Relaxed structures: I41/a CaMoO4(001) on Fm-3m PbTe(100)

4 cells of CaMoO4(001) on 5 of PbTe(100), with [010] along [01-3]; the film is strained by −1.2% and −1.2% in the plane and +1.0% along its normal. The learned potential PET-MAD placed the film on the substrate, for up to three pairs of terminations. DFT then relaxed up to 6 Å on each side of the interface, with the rest of the substrate held and the rest of the film rigid, and the same atoms of each slab alone.

The interface (28 Ca, 28 Mo, 112 O, 35 Pb and 35 Te atoms), relaxed in r2SCAN+rVV10:
238
Lattice="4.6017 9.2034 0 -9.2034 4.6017 0 0 0 56" pbc="T T F"
Te -2.306 2.303 7.322
Te -6.907 6.905 7.322
Te -2.306 6.905 7.322
Te 2.296 6.905 7.322
Te -2.306 11.506 7.322
Pb -0.006 0.011 7.472
Pb -4.607 4.613 7.472
Pb -0.006 4.613 7.472
Pb -4.607 9.214 7.472
Pb -0.006 9.214 7.472
Pb -2.298 2.302 10.444
Pb -6.9 6.903 10.444
Pb -2.298 6.903 10.444
Pb 2.304 6.903 10.444
Pb -2.298 11.505 10.444
Te -4.602 4.597 10.543
Te 0 4.597 10.543
Te -4.602 9.199 10.543
Te 0 9.199 10.543
Te -4.602 13.801 10.543
Pb 0 0 13.837
Te -2.301 2.301 13.837
Pb -4.602 4.602 13.837
Pb 0 4.602 13.837
Te -6.902 6.902 13.837
Te -2.301 6.902 13.837
Te 2.301 6.902 13.837
Pb -4.602 9.203 13.837
Pb 0 9.203 13.837
Te -2.301 11.504 13.837
Te 0 0 17.09
Pb -2.301 2.301 17.09
Te -4.602 4.602 17.09
Te 0 4.602 17.09
Pb -6.902 6.902 17.09
Pb -2.301 6.902 17.09
Pb 2.301 6.902 17.09
Te -4.602 9.203 17.09
Te 0 9.203 17.09
Pb -2.301 11.504 17.09
Pb 0 0 20.344
Te -2.301 2.301 20.344
Pb -4.602 4.602 20.344
Pb 0 4.602 20.344
Te -6.902 6.902 20.344
Te -2.301 6.902 20.344
Te 2.301 6.902 20.344
Pb -4.602 9.203 20.344
Pb 0 9.203 20.344
Te -2.301 11.504 20.344
Te -4.605 4.598 23.63
Te 0.006 4.619 23.65
Te -4.625 9.193 23.61
Te 0.017 9.206 23.61
Pb -2.281 2.311 23.686
Pb -6.929 6.883 23.684
Pb -2.287 6.938 23.695
Pb 2.297 6.898 23.675
Te 4.589 9.177 23.65
Pb -2.321 11.46 23.694
Pb -4.606 4.595 26.669
Pb -4.635 9.105 26.749
Te -2.285 2.351 26.783
Pb 0.023 4.675 26.767
Te -6.925 6.841 26.779
Te -2.279 6.951 26.816
Pb 0.021 9.288 26.75
Te -2.33 11.447 26.813
Pb -4.636 13.717 26.766
Te 2.296 6.897 26.968
O 0.179 5.877 29.629
O -4.424 8.382 29.591
O -0.209 10.002 29.591
O -4.809 12.509 29.63
O -6.6 3.801 29.704
O -2.634 5.383 29.702
O -1.979 1.261 29.751
O -7.257 7.918 29.751
Ca 2.286 6.892 30.554
Ca -2.316 9.192 30.584
Ca -0.016 2.289 30.696
Ca -4.616 4.591 30.695
Mo -1.212 5.693 30.674
Mo -5.789 8.094 30.674
Mo 1.155 10.29 30.674
Mo -3.419 12.692 30.676
O -3.684 2.651 31.537
O -5.55 6.53 31.537
O -1.401 7.276 31.516
O -3.231 11.108 31.516
O -0.961 4.175 31.611
O -8.274 5.006 31.613
O 1.333 8.748 31.579
O -5.966 9.636 31.578
O 0.922 6.07 32.447
O 3.649 7.712 32.448
O -3.67 8.388 32.436
O -0.962 9.997 32.435
O -1.386 1.466 32.492
O 1.354 3.113 32.492
O -5.97 3.777 32.478
O -3.264 5.405 32.479
Ca -2.321 3.432 33.442
Mo 1.13 4.605 33.434
Ca -6.914 5.749 33.442
Mo -3.469 6.908 33.409
Ca -0.019 8.03 33.418
Mo 3.441 9.178 33.434
Ca -4.614 10.354 33.417
Mo -1.163 11.476 33.409
O -4.299 2.441 34.389
O -0.339 4.43 34.412
O -8.896 4.752 34.413
O -4.935 6.74 34.389
O -2.002 7.069 34.387
O 1.968 9.006 34.405
O -6.6 9.378 34.406
O -2.631 11.315 34.386
O -1.493 2.124 35.309
O -6.095 4.425 35.309
O -3.139 4.756 35.31
O 0.807 6.726 35.309
O -7.741 7.057 35.31
O -3.794 9.026 35.309
O -0.839 9.358 35.31
O -5.44 11.659 35.31
Mo -0.015 2.289 36.283
Mo -4.617 4.59 36.283
Ca -1.166 5.74 36.282
Mo 2.285 6.891 36.283
Ca -5.768 8.041 36.282
Mo -2.316 9.192 36.283
Ca 1.135 10.342 36.282
Ca -3.467 12.643 36.282
O 0.153 0.811 37.255
O -4.449 3.111 37.255
O -0.18 3.769 37.254
O 2.454 5.412 37.255
O -4.781 6.069 37.254
O -2.148 7.713 37.255
O 2.121 8.37 37.254
O -2.48 10.671 37.254
O -2.148 1.962 38.163
O -6.749 4.262 38.163
O -2.48 4.919 38.165
O 0.153 6.563 38.163
O -7.082 7.22 38.165
O -4.449 8.864 38.163
O -0.179 9.521 38.165
O -4.781 11.822 38.165
Mo -2.316 3.44 39.136
Ca 1.135 4.59 39.136
Mo -6.918 5.741 39.136
Ca -3.466 6.891 39.136
Mo -0.015 8.041 39.136
Ca 3.436 9.191 39.136
Mo -4.617 10.342 39.136
Ca -1.165 11.492 39.136
O -3.795 3.274 40.108
O -0.839 3.606 40.11
O -8.396 5.575 40.108
O -5.44 5.907 40.11
O -1.494 7.876 40.108
O 1.462 8.208 40.11
O -6.095 10.176 40.108
O -3.139 10.509 40.11
O -1.989 1.305 41.018
O -6.591 3.606 41.018
O -2.644 5.575 41.018
O 0.312 5.907 41.018
O -7.245 7.876 41.018
O -4.29 8.207 41.018
O -0.343 10.177 41.018
O -4.945 12.478 41.018
Ca -0.015 2.289 41.99
Ca -4.617 4.59 41.99
Mo -1.166 5.74 41.991
Ca 2.285 6.891 41.99
Mo -5.768 8.041 41.991
Ca -2.316 9.191 41.99
Mo 1.135 10.342 41.991
Mo -3.467 12.643 41.991
O -3.631 2.618 42.962
O -0.998 4.262 42.964
O -8.233 4.919 42.962
O -5.599 6.563 42.964
O -1.33 7.22 42.962
O 1.303 8.864 42.964
O -5.932 9.521 42.962
O -3.298 11.164 42.964
O -1.328 1.464 43.891
O 1.3 3.116 43.888
O -5.93 3.765 43.891
O -3.302 5.417 43.888
O 0.973 6.066 43.891
O 3.601 7.718 43.888
O -3.629 8.367 43.891
O -1.001 10.019 43.888
Ca -2.318 3.439 44.867
Mo 1.134 4.59 44.858
Ca -6.92 5.74 44.867
Mo -3.468 6.891 44.858
Ca -0.017 8.041 44.867
Mo 3.435 9.192 44.858
Ca -4.619 10.342 44.867
Mo -1.167 11.493 44.858
O -4.279 2.477 45.809
O -0.354 4.396 45.812
O -8.88 4.778 45.809
O -4.956 6.697 45.812
O -1.978 7.079 45.809
O 1.946 8.998 45.812
O -6.58 9.38 45.809
O -2.655 11.299 45.812
O -1.551 2.076 46.764
O -6.152 4.377 46.764
O -3.083 4.801 46.77
O 0.75 6.678 46.764
O -7.685 7.102 46.77
O -3.852 8.979 46.764
O -0.782 9.403 46.77
O -5.384 11.704 46.77
Ca -1.168 5.74 47.632
Ca -5.769 8.041 47.632
Ca 1.133 10.341 47.632
Ca -3.468 12.642 47.632
Mo -0.018 2.29 47.682
Mo -4.619 4.591 47.682
Mo 2.283 6.891 47.682
Mo -2.319 9.192 47.682
O 0.239 0.859 48.659
O -4.363 3.159 48.659
O -0.278 3.721 48.659
O 2.539 5.46 48.659
O -4.88 6.022 48.659
O -2.062 7.761 48.659
O 2.023 8.322 48.659
O -2.579 10.623 48.659

The strained slab of I41/a CaMoO4(001) alone (28 Ca, 28 Mo and 112 O atoms), relaxed in r2SCAN+rVV10:
168
Lattice="4.6017 9.2034 0 -9.2034 4.6017 0 0 0 33.6" pbc="T T F"
O -2.05 1.395 7.3
O -6.652 3.696 7.3
O -2.591 5.487 7.301
O 0.25 5.997 7.3
O -7.192 7.788 7.301
O -4.351 8.298 7.3
O -0.29 10.088 7.301
O -4.892 12.389 7.301
Ca -0.019 2.288 8.314
Ca -4.62 4.589 8.314
Mo -1.17 5.74 8.289
Ca 2.282 6.89 8.314
Mo -5.771 8.041 8.289
Ca -2.319 9.191 8.314
Mo 1.131 10.342 8.289
Mo -3.47 12.643 8.289
O -3.686 2.679 9.2
O -0.952 4.199 9.197
O -8.287 4.979 9.2
O -5.554 6.5 9.197
O -1.385 7.28 9.2
O 1.349 8.801 9.197
O -5.986 9.581 9.2
O -3.253 11.102 9.197
O -1.365 1.477 10.129
O 1.33 3.1 10.129
O -5.967 3.778 10.129
O -3.271 5.401 10.129
O 0.936 6.079 10.129
O 3.631 7.702 10.129
O -3.666 8.38 10.129
O -0.97 10.003 10.129
Ca -2.317 3.439 11.081
Mo 1.135 4.59 11.082
Ca -6.919 5.74 11.081
Mo -3.467 6.891 11.082
Ca -0.016 8.041 11.081
Mo 3.436 9.192 11.082
Ca -4.618 10.342 11.081
Mo -1.166 11.492 11.082
O -4.296 2.454 12.056
O -0.336 4.424 12.056
O -8.898 4.754 12.056
O -4.938 6.725 12.056
O -1.995 7.055 12.056
O 1.965 9.026 12.056
O -6.597 9.356 12.056
O -2.637 11.326 12.056
O -1.492 2.122 12.974
O -6.094 4.423 12.974
O -3.138 4.754 12.975
O 0.809 6.724 12.974
O -7.74 7.055 12.975
O -3.793 9.024 12.974
O -0.838 9.356 12.975
O -5.439 11.657 12.975
Mo -0.014 2.287 13.948
Mo -4.616 4.588 13.948
Ca -1.165 5.738 13.947
Mo 2.287 6.889 13.948
Ca -5.766 8.039 13.947
Mo -2.315 9.19 13.948
Ca 1.136 10.34 13.947
Ca -3.466 12.641 13.947
O 0.154 0.809 14.92
O -4.448 3.11 14.92
O -0.179 3.767 14.919
O 2.455 5.41 14.92
O -4.78 6.067 14.919
O -2.147 7.711 14.92
O 2.122 8.368 14.919
O -2.479 10.669 14.919
O -2.147 1.96 15.828
O -6.748 4.261 15.828
O -2.479 4.918 15.83
O 0.154 6.561 15.828
O -7.081 7.218 15.83
O -4.447 8.862 15.828
O -0.178 9.519 15.83
O -4.78 11.82 15.83
Mo -2.315 3.438 16.801
Ca 1.136 4.588 16.802
Mo -6.917 5.739 16.801
Ca -3.465 6.889 16.802
Mo -0.014 8.04 16.801
Ca 3.437 9.19 16.802
Mo -4.616 10.34 16.801
Ca -1.164 11.49 16.802
O -3.794 3.272 17.773
O -0.838 3.604 17.775
O -8.395 5.573 17.773
O -5.439 5.905 17.775
O -1.493 7.874 17.773
O 1.463 8.206 17.775
O -6.094 10.175 17.773
O -3.138 10.507 17.775
O -1.988 1.303 18.683
O -6.59 3.604 18.683
O -2.643 5.573 18.683
O 0.313 5.905 18.683
O -7.244 7.874 18.683
O -4.289 8.206 18.683
O -0.342 10.175 18.683
O -4.944 12.476 18.683
Ca -0.014 2.287 19.655
Ca -4.616 4.588 19.655
Mo -1.165 5.739 19.656
Ca 2.287 6.889 19.655
Mo -5.766 8.039 19.656
Ca -2.315 9.19 19.655
Mo 1.136 10.34 19.656
Mo -3.466 12.641 19.656
O -3.63 2.616 20.627
O -0.997 4.26 20.629
O -8.231 4.917 20.627
O -5.598 6.561 20.629
O -1.329 7.218 20.627
O 1.304 8.862 20.629
O -5.931 9.519 20.627
O -3.297 11.162 20.629
O -1.327 1.462 21.556
O 1.301 3.114 21.553
O -5.928 3.763 21.556
O -3.301 5.415 21.553
O 0.974 6.064 21.556
O 3.602 7.716 21.553
O -3.628 8.365 21.556
O -1 10.017 21.553
Ca -2.317 3.438 22.532
Mo 1.135 4.588 22.523
Ca -6.919 5.738 22.532
Mo -3.466 6.889 22.523
Ca -0.016 8.039 22.532
Mo 3.436 9.19 22.523
Ca -4.618 10.34 22.532
Mo -1.166 11.491 22.523
O -4.278 2.475 23.474
O -0.353 4.394 23.477
O -8.879 4.776 23.474
O -4.955 6.695 23.477
O -1.977 7.077 23.474
O 1.947 8.996 23.477
O -6.579 9.378 23.474
O -2.654 11.297 23.477
O -1.549 2.074 24.43
O -6.151 4.375 24.43
O -3.082 4.799 24.435
O 0.751 6.676 24.43
O -7.683 7.1 24.435
O -3.85 8.977 24.43
O -0.781 9.401 24.435
O -5.383 11.702 24.435
Mo -0.017 2.288 25.348
Mo -4.618 4.589 25.348
Ca -1.166 5.738 25.297
Mo 2.284 6.89 25.348
Ca -5.768 8.039 25.297
Mo -2.317 9.19 25.348
Ca 1.134 10.34 25.297
Ca -3.467 12.64 25.297
O 0.24 0.857 26.324
O -4.362 3.158 26.324
O -0.277 3.719 26.324
O 2.54 5.458 26.324
O -4.879 6.02 26.324
O -2.061 7.759 26.324
O 2.024 8.321 26.324
O -2.578 10.621 26.324
